Relaxed structures: amorphous SiO2/HfO2 with an oxide layer of 75% Yb and 25% Dy

Each slab has the added oxide between SiO2 below and HfO2 above. Learned potentials melted, quenched and relaxed it. DFT then relaxed only its middle, for up to 12 steps.

A slab (Dy2Hf24O108Si24Yb6), relaxed in r2SCAN:
164
Lattice="10.5 0 0 0 10.5 0 0 0 29" pbc="T T F"
O 7.79 6.24 5.264
O 4.939 6.402 5.316
O 10.41 6.859 5.254
O 6.233 4.165 5.489
O 9.533 4.225 5.595
O 2.525 7.428 5.639
O 0.733 9.463 5.626
O 2.498 0.951 5.804
Si 6.339 5.727 5.819
Si 9.263 5.832 5.847
O 10.414 1.648 5.911
O 7.831 2.153 5.886
O 5.089 1.95 6.048
Si 0.988 7.881 5.975
Si 1.001 0.464 6.252
Si 9.294 2.764 6.32
Si 6.422 2.822 6.357
Si 3.802 6.824 6.431
Si 3.625 1.691 6.716
O 2.949 3.075 7.203
O 6.349 5.993 7.426
O 4.55 7.909 7.396
O 3.467 5.588 7.465
O 9.305 6.053 7.471
O 0.857 7.606 7.577
O 1.061 4.887 7.814
O 0.977 0.293 7.858
O 3.947 0.714 7.949
O 9.174 3.035 7.944
O 6.599 3.22 7.944
O 7.126 8.416 7.901
Si 2.572 4.368 8.077
Si 5.906 7.375 8.131
Si 0.24 6.236 8.207
O 9.079 9.995 8.589
O 6.504 0.295 8.694
Si 7.905 3.385 8.921
Si 7.565 9.588 8.92
Si 0.011 0.054 9.158
Si 5.012 0.685 9.242
O 2.881 4.088 9.601
O 7.966 4.812 9.65
O 5.665 7.202 9.727
O 0.056 1.566 9.833
O 10.419 6.427 9.776
O 7.86 2.269 10.112
O 4.358 10.021 10.221
O 5.33 1.88 10.386
O 0.383 9.565 10.351
O 7.474 8.975 10.45
O 2.312 0.938 11.012
Si 6.513 7.751 11.009
Si 0.881 1.724 11.212
Si 2.523 4.281 11.158
Si 6.703 2.266 11.267
Si 7.888 5.002 11.253
Si 0.13 6.115 11.332
O 1.715 5.72 11.425
Si 3.243 10.207 11.361
O 1.351 3.231 11.519
O 7.393 6.492 11.568
O 9.464 4.972 11.834
O 6.945 3.817 11.878
O 2.47 8.851 11.949
O 3.836 4.463 12.006
O 5.642 8.283 12.226
O 0.027 1.154 12.448
Yb 0.074 9.371 12.446
O 6.972 1.259 12.516
O 10.352 7.207 12.474
O 3.821 10.496 12.938
Yb 3.458 6.169 13.186
Dy 5.955 9.999 13.506
Si 2.899 9.213 13.58
Dy 9.054 1.494 14.114
O 1.559 5.125 14.066
O 9.293 9.866 14.066
Yb 9.726 5.777 14.231
O 3.785 8.103 14.234
O 1.491 9.595 14.19
O 4.079 5.097 14.823
O 7.713 6.297 14.87
O 9.109 3.803 15.139
Si 2.555 4.694 15.282
O 6.861 9.31 15.251
O 5.028 0.855 15.544
O 10.41 7.302 15.511
O 10.379 1.224 15.821
O 2.585 3.184 15.879
Yb 0.098 9.551 15.859
O 7.839 1.618 16.182
Yb 7.117 4.581 16.169
Hf 7.375 7.655 16.343
O 2.284 5.858 16.407
Hf 6.496 0.289 16.762
Hf 3.754 1.853 16.782
Hf 9.708 2.758 16.926
O 2.365 0.449 17.044
O 6.027 6.292 16.989
O 8.736 6.117 17.235
O 0.42 4.367 17.313
Hf 0.384 6.474 17.271
O 8.724 9.079 17.273
O 4.958 3.804 17.36
O 5.959 8.935 17.52
Yb 4.019 5.783 17.64
O 1.265 8.429 17.631
O 8.179 3.733 17.852
O 5.426 1.407 18.139
O 0.398 2.149 18.585
O 3.014 2.232 18.834
O 1.821 5.983 18.791
Hf 1.733 0.608 18.867
O 3.926 7.41 19.039
Hf 1.488 3.908 19.082
Hf 8.486 5.341 19.112
O 10.053 7.139 19.171
Hf 5.152 3.165 19.256
O 7.389 7.179 19.304
Hf 5.73 8.248 19.321
Hf 8.887 8.775 19.26
Hf 1.973 7.918 19.392
O 3.601 4.483 19.641
O 3.043 9.8 19.732
O 0.06 9.9 19.697
O 6.684 4.512 19.758
O 10.259 4.583 19.836
O 7.046 9.751 19.787
O 1.651 3.303 21.384
O 5.149 3.302 21.384
O 8.65 3.303 21.385
O 1.648 8.553 21.385
O 5.151 8.553 21.387
O 8.65 8.553 21.387
O 1.651 0.578 21.58
O 5.153 0.577 21.579
O 8.65 0.577 21.584
O 1.654 5.828 21.577
O 5.15 5.827 21.58
O 8.651 5.826 21.583
Hf 3.401 4.713 21.869
Hf 6.9 4.714 21.869
Hf 10.402 4.714 21.868
Hf 3.401 9.965 21.869
Hf 6.901 9.963 21.873
Hf 10.401 9.963 21.871
Hf 5.152 2.048 22.967
Hf 8.651 2.049 22.969
Hf 1.652 2.05 22.967
Hf 1.653 7.298 22.967
Hf 5.151 7.298 22.969
Hf 8.652 7.298 22.969
O 3.401 3.342 23.34
O 6.897 3.341 23.339
O 10.402 3.34 23.338
O 3.397 8.592 23.339
O 6.9 8.591 23.345
O 10.401 8.588 23.342
O 3.402 0.902 23.393
O 6.9 0.901 23.398
O 10.402 0.901 23.394
O 10.404 6.149 23.393
O 3.402 6.151 23.396
O 6.899 6.152 23.393

A slab (Dy2Hf24O108Si24Yb6), relaxed in r2SCAN:
164
Lattice="10.5 0 0 0 10.5 0 0 0 29" pbc="T T F"
O 8.519 3.264 5.223
O 7.074 5.351 5.152
O 4.987 6.878 5.312
O 9.658 9.838 5.344
O 0.181 1.954 5.492
O 0.359 4.674 5.504
O 10.15 7.222 5.515
O 5.812 2.971 5.59
O 3.707 4.437 5.627
O 2.232 6.563 5.582
O 7.643 7.976 5.593
Si 7.146 3.866 5.821
Si 6.57 6.749 5.803
Si 9.993 3.36 5.915
Si 3.713 6.039 5.975
Si 9.18 8.419 6.019
Si 0.029 0.477 6.143
Si 0.732 6.16 6.083
O 3.584 1.677 6.235
Si 4.358 3.107 6.324
O 1.559 10.446 6.351
Si 2.772 0.63 7.194
O 7.267 3.893 7.445
O 6.54 6.491 7.391
O 9.819 3.483 7.526
O 9.779 0.637 7.588
O 3.912 6.239 7.579
O 9.44 8.628 7.638
O 0.684 6.24 7.714
O 3.672 9.899 7.795
O 4.418 3.445 7.894
O 2.139 1.494 8.422
Si 8.556 4.02 8.4
Si 5.299 6.483 8.403
O 8.817 5.601 8.723
Si 9.726 9.904 8.664
O 5.193 7.999 8.984
Si 10.222 6.393 9.059
Si 3.851 8.889 9.139
Si 4.356 4.135 9.353
O 0.662 10.013 9.439
O 5.495 5.307 9.473
O 8.398 10.142 9.534
O 2.962 4.895 9.606
O 2.707 7.76 9.623
Si 1.239 1.043 9.705
O 8.269 3.291 9.809
O 10.43 1.964 9.913
O 9.75 7.736 9.902
O 0.767 5.839 10.196
Si 2.359 6.241 10.338
O 4.051 9.918 10.403
O 4.67 3.052 10.495
Si 9.173 2.427 10.82
O 1.944 0.998 11.144
Si 8.033 10.207 11.108
O 6.519 9.773 11.387
O 8.298 1.26 11.512
Si 9.848 7.878 11.569
O 2.923 6.245 11.828
Si 5.01 10.153 11.78
O 9.043 9.266 11.916
Si 4.584 2.759 12.078
O 9.851 3.218 12.061
O 0.849 8.048 12.056
O 5.029 1.227 12.241
Yb 2.22 9.53 12.168
O 9.12 6.673 12.325
O 3.094 3.082 12.666
Yb 1.194 2.223 12.838
O 4.21 9.31 12.852
O 5.364 3.873 12.984
Yb 9.459 4.933 13.25
Yb 3.289 5.136 13.524
O 1.259 0.227 13.595
O 1.067 4.516 13.82
O 7.643 4.628 14.02
Si 6.098 4.543 14.383
O 5.102 5.895 14.445
O 0.951 2.331 15.081
Si 1.257 3.929 15.39
Hf 1.077 0.358 15.606
O 5.761 3.571 15.63
O 2.847 4.222 15.57
O 6.762 8.815 15.842
O 3.018 0.256 15.895
Hf 5.35 7.387 16.045
O 3.464 8.081 15.982
Yb 8.546 7.767 16.099
O 10.184 9.513 16.063
O 7.011 6.245 16.151
O 0.057 4.529 16.252
Dy 4.118 2.222 16.357
Hf 3.279 9.333 17.485
O 1.243 0.585 17.736
O 2.47 2.837 17.698
Yb 6.763 4.816 17.71
O 4.812 0.676 17.826
O 4.815 5.997 17.776
O 8.829 6.148 17.845
O 5.152 8.508 17.801
O 1.426 8.491 17.862
O 8.739 0.692 17.964
O 8.557 8.624 17.963
Dy 6.79 9.978 18.046
O 5.126 3.355 18.203
O 1.591 5.582 18.231
Hf 10.159 4.713 18.273
Hf 10.282 9.74 18.278
O 8.336 3.56 18.406
Hf 3.367 4.567 18.491
Hf 1.689 1.842 19.39
O 0.081 3.06 19.363
O 3.312 8.332 19.441
Hf 4.842 1.843 19.542
Hf 8.77 1.931 19.464
Hf 1.566 7.234 19.479
Hf 5.086 7.287 19.495
Hf 8.493 7.273 19.544
O 6.777 8.458 19.75
O 6.79 1.073 19.816
O 6.793 5.859 19.785
O 10.297 8.34 19.772
O 3.274 0.603 19.945
O 10.382 0.586 19.957
O 3.263 3.189 19.979
O 10.221 5.829 19.992
O 3.412 5.892 20.017
O 1.562 1.789 21.603
O 5.067 1.786 21.602
O 8.565 1.789 21.606
O 1.562 7.04 21.604
O 5.067 7.036 21.6
O 8.568 7.037 21.6
O 1.566 4.51 21.799
O 5.066 4.509 21.793
O 8.566 4.509 21.801
O 1.565 9.762 21.802
O 5.066 9.758 21.796
O 8.565 9.76 21.796
Hf 3.316 0.374 22.085
Hf 6.816 0.375 22.087
Hf 10.314 0.376 22.088
Hf 3.316 5.624 22.084
Hf 6.816 5.623 22.082
Hf 10.316 5.625 22.088
Hf 1.565 3.037 23.188
Hf 5.065 3.038 23.186
Hf 8.565 3.038 23.192
Hf 1.564 8.288 23.189
Hf 5.066 8.286 23.186
Hf 8.565 8.287 23.186
O 3.315 1.741 23.557
O 6.816 1.743 23.562
O 10.315 1.743 23.563
O 3.316 4.183 23.611
O 6.812 4.186 23.613
O 10.316 4.186 23.616
O 3.317 6.99 23.558
O 6.816 6.992 23.555
O 10.313 6.993 23.563
O 3.316 9.433 23.612
O 6.814 9.434 23.613
O 10.312 9.435 23.614

A slab (Dy2Hf24O108Si24Yb6), relaxed in r2SCAN:
164
Lattice="10.5 0 0 0 10.5 0 0 0 29" pbc="T T F"
O 1.726 0.815 5.21
O 8.563 4.352 5.263
O 8.873 7.211 5.343
O 9.904 9.843 5.331
O 4.494 1.259 5.409
O 7.326 1.817 5.534
O 9.898 2.016 5.568
O 2.766 3.223 5.591
O 5.592 3.574 5.815
Si 0.227 0.651 5.872
Si 2.967 1.622 5.902
Si 8.563 2.838 5.949
Si 8.208 5.837 5.919
O 6.58 5.995 5.872
Si 5.797 2.002 6.077
O 1.761 5.754 6.096
Si 9.53 8.482 6.159
Si 2.728 4.519 6.545
Si 5.654 4.928 6.68
O 0.451 7.987 6.713
O 4.114 5.325 6.806
Si 1.43 6.865 7.247
O 8.553 8.902 7.372
O 0.432 0.506 7.488
O 2.876 1.287 7.496
O 8.64 5.703 7.49
O 5.712 1.647 7.647
O 8.455 3.114 7.563
O 2.737 7.598 7.877
O 2.188 3.916 7.96
O 6.353 4.644 8.127
Si 7.969 4.474 8.337
Si 1.719 0.686 8.471
O 0.811 6.047 8.499
O 6.681 10.021 8.79
Si 8.082 9.222 8.869
Si 6.301 1.059 9.022
O 1.829 9.706 9.042
Si 1.55 4.768 9.2
Si 2.823 8.481 9.266
O 7.59 7.897 9.633
O 4.24 9.151 9.618
O 1.727 1.621 9.729
O 7.605 1.781 9.671
O 9.118 10.115 9.736
O 8.17 4.706 9.934
O 5.227 0.937 10.199
O 0.645 3.861 10.221
O 2.683 5.354 10.202
O 5.428 6.529 10.502
Si 8.587 0.885 10.656
O 2.389 7.829 10.673
Si 0.835 2.339 10.804
Si 6.531 7.602 10.833
Si 4.722 10.062 10.876
O 9.876 1.781 11.017
O 4.017 2.88 11.45
Si 2.17 6.434 11.445
Yb 4.634 4.824 11.497
Si 7.873 5.116 11.496
O 5.876 9.009 11.555
O 7.641 6.79 11.819
O 0.641 6.3 11.854
O 3.685 0.211 11.979
O 7.855 0.399 11.957
O 1.671 2.276 12.216
O 6.634 4.377 12.236
Si 3.354 1.819 12.422
O 9.137 4.832 12.431
O 3.148 5.865 12.591
Yb 0.632 4.303 13.098
Dy 9.465 7.03 13.402
Yb 6.991 10.215 13.704
O 3.68 2.022 13.969
O 9.843 2.96 14.049
Yb 7.786 3.753 14.282
O 0.518 5.861 14.421
O 8.665 9.028 14.364
O 6.911 1.569 14.622
O 8.397 5.868 14.821
O 5.413 9.507 15.006
Dy 5.028 1.994 15.669
Si 9.402 9.169 15.844
O 10.276 0.011 15.928
Yb 10.178 2.164 15.957
O 6.253 3.799 15.956
Hf 10.008 5.519 16.09
O 10.051 7.713 16.146
O 8.828 3.796 16.245
O 1.02 3.907 16.275
Si 4.539 9.261 16.314
O 3.634 0.1 16.587
O 3.559 8.004 16.573
O 8.204 9.343 17.031
Hf 7.33 3.952 17.638
O 5.673 9.219 17.629
O 3.395 2.381 17.723
O 6.065 1.881 17.801
O 8.619 1.962 17.803
O 8.638 5.693 17.783
O 0.758 5.863 17.84
O 0.84 1.972 17.908
O 3.305 5.52 17.86
O 6.114 5.666 17.913
Hf 2.072 3.929 18.009
Hf 2.291 7.296 17.966
Yb 7.414 7.398 17.98
O 1.406 9.193 18.009
Hf 2.289 0.55 18.072
Hf 7.472 0.396 18.168
Hf 4.789 5.576 19.347
O 9.073 7.616 19.347
O 9.052 0.178 19.442
O 3.767 0.341 19.413
Hf 9.993 2.14 19.413
Hf 4.807 2.264 19.377
Hf 9.97 5.689 19.405
O 3.719 7.519 19.374
Hf 10.416 9.123 19.45
O 8.977 3.882 19.467
Hf 4.906 9.122 19.523
O 6.218 3.81 19.715
O 0.968 3.915 19.744
O 3.689 3.889 19.694
O 6.273 7.538 19.832
O 6.345 0.259 19.85
O 1.075 0.424 19.89
O 1.077 7.377 19.867
O 5.152 2.146 21.489
O 10.403 2.146 21.483
O 5.15 5.649 21.49
O 10.401 5.648 21.485
O 5.149 9.147 21.49
O 10.4 9.146 21.484
O 2.431 2.147 21.683
O 7.68 2.148 21.687
O 2.429 5.647 21.684
O 7.678 5.65 21.688
O 2.428 9.147 21.684
O 7.677 9.148 21.687
Hf 1.317 0.398 21.967
Hf 6.566 0.398 21.975
Hf 1.318 3.895 21.968
Hf 6.568 3.898 21.974
Hf 1.316 7.397 21.968
Hf 6.564 7.398 21.977
Hf 3.903 2.146 23.074
Hf 9.155 2.147 23.071
Hf 3.901 5.646 23.074
Hf 9.154 5.648 23.071
Hf 3.9 9.147 23.074
Hf 9.153 9.147 23.071
O 5.197 0.397 23.447
O 10.448 0.398 23.439
O 5.198 3.896 23.444
O 10.449 3.895 23.439
O 5.196 7.397 23.449
O 10.449 7.398 23.442
O 2.756 0.398 23.497
O 8.008 0.398 23.5
O 2.757 3.897 23.498
O 8.009 3.9 23.499
O 2.756 7.397 23.496
O 8.009 7.399 23.5

A slab (Dy2Hf24O108Si24Yb6), relaxed in r2SCAN:
164
Lattice="10.5 0 0 0 10.5 0 0 0 29" pbc="T T F"
O 9.453 1.031 5.339
O 0.976 9.902 5.331
O 2.692 1.472 5.351
O 9.105 8.671 5.538
O 3.424 9.337 5.524
O 3.265 4.152 5.574
O 4.354 6.725 5.597
O 8.498 3.562 5.721
Si 9.963 10.041 5.851
Si 2.359 10.477 5.946
O 0.69 3.065 5.969
O 5.934 4.643 6.009
Si 9.647 2.476 6.134
Si 2.338 2.895 6.101
O 8.193 6.123 6.064
Si 4.397 5.188 6.212
Si 4.208 8.184 6.344
Si 7.524 4.675 6.449
O 5.645 8.907 6.623
Si 8.807 7.499 6.671
O 10.143 7.243 7.534
O 9.979 10.101 7.473
O 2.252 0.192 7.578
O 9.347 2.107 7.697
O 2.799 2.696 7.658
O 3.351 7.867 7.697
O 7.481 0.161 7.824
O 3.961 5.355 7.78
O 7.769 8.031 7.778
Si 6.704 9.219 7.808
O 7.533 4.379 8.035
Si 9.003 0.622 8.254
Si 2.952 1.328 8.523
Si 3.072 6.487 8.533
O 1.5 6.109 8.666
O 4.458 0.77 8.786
Si 0.035 6.706 8.998
O 5.919 9.081 9.201
O 9.332 5.705 9.437
Si 8.112 4.646 9.529
O 8.951 0.386 9.87
O 2.102 1.409 9.883
Si 5.07 10.273 9.894
O 3.683 6.839 10.012
O 0.257 7.754 10.229
O 8.767 3.334 10.266
O 6.869 5.035 10.534
O 3.742 9.558 10.476
O 6.289 0.558 10.718
Si 7.849 0.379 11.103
Si 3.761 8.044 11.135
Si 2.422 1.803 11.414
O 2.244 3.422 11.479
O 0.815 5.707 11.701
Si 0.83 7.331 11.732
O 3.973 1.513 11.76
Si 8.981 3.082 11.866
O 2.341 7.899 11.94
O 8.593 1.511 12.074
Si 6.606 4.626 12.098
O 5.039 8.155 12.068
O 8.06 9.631 12.105
O 5.547 3.445 12.384
Si 1.231 4.305 12.375
O 1.517 0.925 12.451
O 10.431 3.331 12.456
Yb 10.234 10.125 12.638
O 8.034 4.096 12.68
O 10.428 8.074 12.826
Si 4.84 2.111 13.028
O 6.323 5.925 12.999
Dy 6.202 9.346 13.431
O 5.785 0.922 13.534
O 1.82 4.554 13.82
O 3.73 2.469 14.194
Si 5.862 6.06 14.547
O 0.066 10.496 14.604
Yb 2.113 0.876 14.651
O 5.254 7.573 14.693
O 4.82 4.926 14.954
O 8.562 2.566 15.063
O 3.107 9.588 15.154
Hf 2.968 4.164 15.325
O 7.569 9.508 15.326
O 7.187 6.028 15.541
Yb 8.9 0.748 15.732
O 10.079 6.118 15.668
O 2.538 6.189 15.722
Yb 8.822 7.751 15.745
O 1.629 2.578 15.803
Yb 8.834 4.42 15.759
Hf 3.57 7.846 15.824
Yb 0.968 6.129 17.313
O 10.205 8.28 17.332
O 10.316 4.144 17.413
O 4.969 7.665 17.351
O 10.33 0.815 17.471
O 5.126 1.066 17.538
O 2.491 4.258 17.468
O 7.705 1.037 17.584
O 5.196 4.334 17.637
O 7.699 4.345 17.633
O 7.672 7.692 17.591
O 2.367 8.091 17.559
O 2.346 0.775 17.68
Dy 6.352 9.661 17.655
Hf 1.157 2.587 17.808
Hf 6.361 6.048 17.945
Hf 1.077 9.685 18.047
Hf 6.278 2.632 18.075
Hf 3.787 0.859 19.11
Hf 3.704 4.415 19.129
Hf 9.105 4.365 19.14
O 10.069 6.175 19.068
Hf 9.007 7.909 19.141
Hf 9.001 0.891 19.166
Hf 3.697 7.823 19.151
O 4.792 9.568 19.19
O 10.152 2.581 19.34
O 4.925 6.151 19.358
O 4.878 2.634 19.491
O 2.36 2.661 19.519
O 2.405 6.111 19.515
O 7.637 9.625 19.505
O 10.163 9.651 19.473
O 7.614 2.619 19.61
O 7.584 6.087 19.582
O 2.328 9.586 19.637
O 3.505 0.873 21.231
O 8.756 0.873 21.232
O 3.505 4.367 21.229
O 8.754 4.369 21.233
O 3.503 7.872 21.226
O 8.752 7.871 21.231
O 0.977 0.876 21.427
O 6.227 0.868 21.42
O 0.975 4.371 21.424
O 6.226 4.365 21.425
O 0.975 7.872 21.427
O 6.225 7.867 21.423
Hf 2.094 2.624 21.715
Hf 7.345 2.617 21.713
Hf 2.089 6.121 21.71
Hf 7.34 6.117 21.714
Hf 2.091 9.623 21.713
Hf 7.342 9.619 21.713
Hf 4.759 0.867 22.814
Hf 10.008 0.873 22.818
Hf 4.756 4.365 22.814
Hf 10.007 4.37 22.817
Hf 4.754 7.866 22.811
Hf 10.004 7.87 22.817
O 0.656 2.624 23.243
O 3.464 2.622 23.19
O 5.906 2.614 23.239
O 8.713 2.621 23.19
O 0.652 6.12 23.239
O 3.46 6.122 23.182
O 5.901 6.115 23.238
O 8.709 6.124 23.189
O 0.652 9.623 23.238
O 3.461 9.618 23.186
O 5.903 9.617 23.235
O 8.71 9.621 23.188

A slab (Dy2Hf24O108Si24Yb6), relaxed in r2SCAN:
164
Lattice="10.5 0 0 0 10.5 0 0 0 29" pbc="T T F"
O 9.097 1.572 5.197
O 8.231 4.339 5.286
O 7.171 6.848 5.287
O 8.261 9.441 5.343
O 0.413 10.182 5.587
Si 9.341 0.075 5.848
O 3.192 10.084 5.938
Si 8.939 3.014 5.989
O 5.529 4.785 5.958
Si 7.1 5.345 5.968
Si 7.196 8.347 5.975
O 5.653 8.899 5.993
O 5.599 0.946 6.172
O 2.897 3.779 6.411
O 10.487 3.394 6.5
Si 4.717 10.113 6.558
Si 1.708 10.411 6.57
O 1.726 1.472 7.009
O 7.702 2.66 7.013
Si 4.393 4.19 7.016
Si 1.526 3.075 7.074
Si 6.295 1.896 7.31
O 9.164 0.213 7.466
O 7.541 5.536 7.527
O 7.702 8.119 7.505
O 5.116 2.912 7.712
O 1.435 9.415 7.827
O 4.138 5.215 8.249
O 4.487 10.1 8.167
O 6.744 0.899 8.501
Si 7.386 6.855 8.471
O 1.603 3.578 8.607
Si 8.28 0.438 8.787
O 3.239 7.505 8.778
O 5.848 6.997 8.97
Si 2.147 8.66 9.101
Si 4.36 6.43 9.25
O 8.697 6.872 9.373
O 8.043 9.623 9.731
Si 4.308 10.431 9.747
O 8.989 1.51 9.78
O 0.992 8.016 10.007
Si 1.061 3.877 10.122
O 0.355 5.353 10.074
O 2.912 9.689 10.091
O 4.052 1.49 10.175
Si 9.489 6.119 10.529
O 5.468 9.759 10.662
O 4.304 5.949 10.787
O 10.441 3.042 10.911
O 2.454 3.568 10.935
Si 7.1 9.801 11.045
O 8.336 5.173 11.096
Si 9.242 2.006 11.324
Si 3.073 2.127 11.346
O 7.32 0.786 11.641
O 1.846 1.12 11.629
Si 0.722 7.908 11.598
O 9.799 7.163 11.711
O 6.08 4.343 12.112
O 8.18 2.951 12.208
O 7.29 8.71 12.182
O 0.643 9.361 12.212
Si 4.838 5.519 12.274
Si 7.7 4.506 12.369
O 1.74 6.979 12.443
O 9.907 1.07 12.499
Si 0.864 0.368 12.659
O 3.964 2.101 12.694
Yb 6.128 2.014 12.827
O 5.413 6.771 13.065
O 3.798 4.725 13.162
Yb 5.772 8.728 13.527
O 7.972 5.063 13.849
Si 1.371 6.602 14.007
O 1.585 0.286 14.13
O 5.449 0.352 14.1
O 1.242 5.08 14.445
O 0.156 7.573 14.499
Yb 3.534 1.11 14.65
O 6.944 2.489 14.784
O 2.626 7.208 14.904
Yb 3.253 4.863 15.079
O 7.046 8.985 15.141
Yb 8.74 7.806 15.361
Hf 7.789 4.133 15.638
Yb 7.253 0.533 15.692
Dy 1.557 8.957 15.722
O 3.823 2.831 15.839
O 9.745 9.604 15.978
O 9.311 3.083 16.123
O 3.413 10.163 16.213
O 4.728 5.586 16.419
O 8.715 5.814 16.385
O 5.823 0.84 17.322
O 6.581 3.88 17.404
O 8.577 0.937 17.569
Hf 4.699 2.824 17.609
O 0.543 7.966 17.703
O 3.152 8.032 17.659
O 8.495 8.029 17.665
O 0.662 0.885 17.764
O 5.69 8.127 17.825
Hf 9.959 2.573 17.864
O 0.347 4.547 17.892
Hf 4.377 9.81 17.95
Hf 9.742 6.332 18.025
Hf 4.437 6.496 18.049
Hf 9.685 9.742 17.993
O 3.423 4.159 18.351
O 3.572 1.37 18.464
Dy 7.115 1.01 19.232
O 8.559 3.037 19.23
Hf 7.098 4.409 19.333
Hf 1.77 4.635 19.336
O 8.264 6.109 19.32
Hf 1.866 8.005 19.294
Hf 7.113 8.051 19.254
Hf 1.885 0.86 19.358
O 2.958 6.32 19.509
O 3.026 9.671 19.493
O 8.317 9.655 19.501
O 5.763 6.146 19.64
O 0.899 2.715 19.685
O 5.753 2.858 19.707
O 0.515 9.713 19.737
O 5.736 9.735 19.75
O 0.479 6.31 19.779
O 1.684 0.988 21.411
O 6.936 0.996 21.418
O 1.687 4.492 21.412
O 6.937 4.486 21.418
O 1.686 7.99 21.416
O 6.936 7.99 21.417
O 4.409 0.991 21.607
O 9.658 0.99 21.607
O 4.409 4.489 21.611
O 9.659 4.491 21.609
O 4.41 7.989 21.611
O 9.658 7.991 21.61
Hf 0.273 2.741 21.893
Hf 5.526 2.74 21.903
Hf 0.274 6.241 21.899
Hf 5.523 6.239 21.901
Hf 0.274 9.74 21.897
Hf 5.523 9.742 21.898
Hf 2.937 0.988 22.997
Hf 8.189 0.99 23.001
Hf 2.937 4.488 22.999
Hf 8.189 4.489 23.002
Hf 2.938 7.989 23
Hf 8.188 7.99 23.001
O 1.643 2.741 23.366
O 4.084 2.738 23.425
O 6.894 2.743 23.381
O 9.337 2.739 23.422
O 1.643 6.24 23.374
O 4.085 6.238 23.425
O 6.894 6.241 23.373
O 9.335 6.24 23.425
O 1.643 9.744 23.372
O 4.084 9.739 23.422
O 6.893 9.744 23.372
O 9.335 9.74 23.425

A slab (Dy2Hf24O108Si24Yb6), relaxed in r2SCAN:
164
Lattice="10.5 0 0 0 10.5 0 0 0 29" pbc="T T F"
O 8.393 4.509 5.103
O 8.244 7.063 5.093
O 7.973 9.884 5.178
O 0.347 5.81 5.314
O 7.394 2.097 5.446
O 5.726 4.216 5.578
O 3.001 4.612 5.607
Si 9.213 5.822 5.63
O 9.852 1.128 5.782
Si 7.237 3.66 5.882
Si 8.273 8.459 5.935
Si 8.248 0.815 5.954
O 0.649 3.451 6.025
Si 1.443 4.853 6.118
O 4.195 2.248 6.215
Si 4.308 3.884 6.302
O 9.821 8.393 6.371
Si 0.405 1.994 6.662
O 1.873 1.411 6.912
O 1.326 9.439 7.181
Si 3.43 1.327 7.302
O 9.158 5.789 7.256
O 7.431 8.527 7.35
O 3.8 10.243 7.407
O 7.784 0.582 7.508
O 7.485 3.846 7.495
O 1.698 5.361 7.648
Si 0.031 8.687 7.774
O 4.382 4.26 7.905
O 3.086 7.684 7.969
Si 2.68 9.255 8.029
O 10.147 2.132 8.057
Si 8.338 4.94 8.353
Si 7.905 9.722 8.389
Si 1.965 6.646 8.588
O 0.535 7.417 8.645
O 9.495 9.501 8.718
O 3.798 1.893 8.774
Si 4.434 3.333 9.246
O 7.361 5.771 9.332
O 9.376 4.283 9.359
Si 10.146 2.895 9.49
O 2.451 9.532 9.61
O 7.086 9.956 9.735
O 5.894 3.663 9.89
O 2.163 5.912 10.04
O 1.068 3.347 10.117
O 9.308 1.971 10.508
O 3.541 3.759 10.504
Si 6.439 5.09 10.484
Si 2.109 4.428 10.742
O 0.355 10.428 10.735
O 5.353 6.288 10.796
Si 1.646 9.515 11.027
Si 6.981 10.007 11.356
Si 9.792 0.814 11.51
O 1.303 8.111 11.693
O 6.731 8.442 11.744
O 7.272 4.686 11.834
Si 5.462 7.457 11.934
O 5.903 0.49 11.974
O 8.463 10.446 12.004
O 2.535 10.366 12.131
O 4.146 8.374 12.207
O 2.003 4.588 12.363
O 10.335 1.372 12.911
Si 3.339 9.437 13.166
O 5.337 3.585 13.287
Si 6.904 4.055 13.291
O 5.664 6.634 13.273
Dy 1.673 6.658 13.272
O 7.75 2.715 13.81
Dy 5.641 1.382 13.911
Yb 3.263 3.81 14.036
Hf 8.983 0.868 14.288
O 2.499 8.529 14.268
O 4.035 10.402 14.291
O 7.428 5.076 14.479
O 3.313 5.713 14.641
O 7.16 0.193 14.78
O 0.223 6.39 14.756
Hf 6.408 6.845 15.02
O 9.8 9.921 15.337
O 1.879 3.696 15.717
Yb 8.836 3.925 15.736
O 8.035 7.69 15.707
O 5.311 8.458 15.743
O 9.512 1.947 15.827
O 4.793 2.674 15.791
Yb 10.153 7.907 15.958
Hf 3.428 9.192 16.062
O 5.591 5.835 16.451
Yb 7.051 9.51 16.523
Yb 3.491 5.51 16.725
O 1.473 9.138 16.879
Si 1.256 3.392 17.175
O 3.771 0.192 17.256
Yb 10.333 0.419 17.265
O 7.335 3.752 17.286
O 10.215 3.894 17.48
O 1.493 1.808 17.58
Hf 5.604 2.529 17.557
O 3.427 7.557 17.577
O 6.568 0.769 17.728
O 8.673 9.616 17.95
O 2.161 4.401 18.12
O 10.394 7.453 18.112
Hf 6.483 5.654 18.227
O 6.727 7.76 18.231
O 4.778 4.414 18.291
Hf 1.71 8.145 18.737
O 9.277 1.67 18.754
O 8.396 5.591 18.773
Hf 2.785 0.79 18.926
O 4.194 2.211 19.046
Hf 8.791 3.596 19.155
Hf 8.757 7.887 19.234
Hf 7.741 0.531 19.418
Hf 4.967 8.216 19.426
O 0.955 10.092 19.383
O 3.29 9.35 19.52
O 7.006 2.655 19.629
Hf 3.273 3.956 19.727
O 5.521 6.293 19.846
O 2.244 6.531 19.908
O 6.125 9.658 20.041
O 1.986 2.463 20.125
O 8.753 9.527 20.432
O 10.431 7.837 20.808
O 7.972 6.968 20.875
O 9.708 3.848 21.021
O 4.608 4.385 21.326
O 7.239 1.004 21.434
O 7.136 4.451 21.444
O 4.675 7.855 21.45
Hf 0.533 9.915 21.4
O 4.625 1.006 21.485
O 9.946 1.108 21.463
O 1.854 4.478 21.668
Hf 1.184 6.474 21.651
Hf 6.115 2.732 21.821
Hf 0.783 2.676 21.928
Hf 6.221 6.265 21.851
O 1.926 0.819 21.993
O 1.947 8.423 22.198
Hf 6.022 9.945 22.164
Hf 8.797 7.687 22.523
O 6.821 8.213 22.653
Hf 8.708 4.379 22.846
O 10.1 6.111 22.859
Hf 8.575 1.065 22.999
Hf 3.401 4.481 22.971
O 9.536 9.586 22.962
Hf 3.501 1.201 23.132
Hf 3.642 7.828 23.108
O 7.469 2.818 23.329
O 7.67 6.053 23.349
O 4.748 2.802 23.361
O 4.827 6.093 23.37
O 2.372 6.237 23.412
O 9.944 2.735 23.481
O 2.271 2.811 23.533
O 4.202 9.783 23.556
O 6.959 0.122 23.739
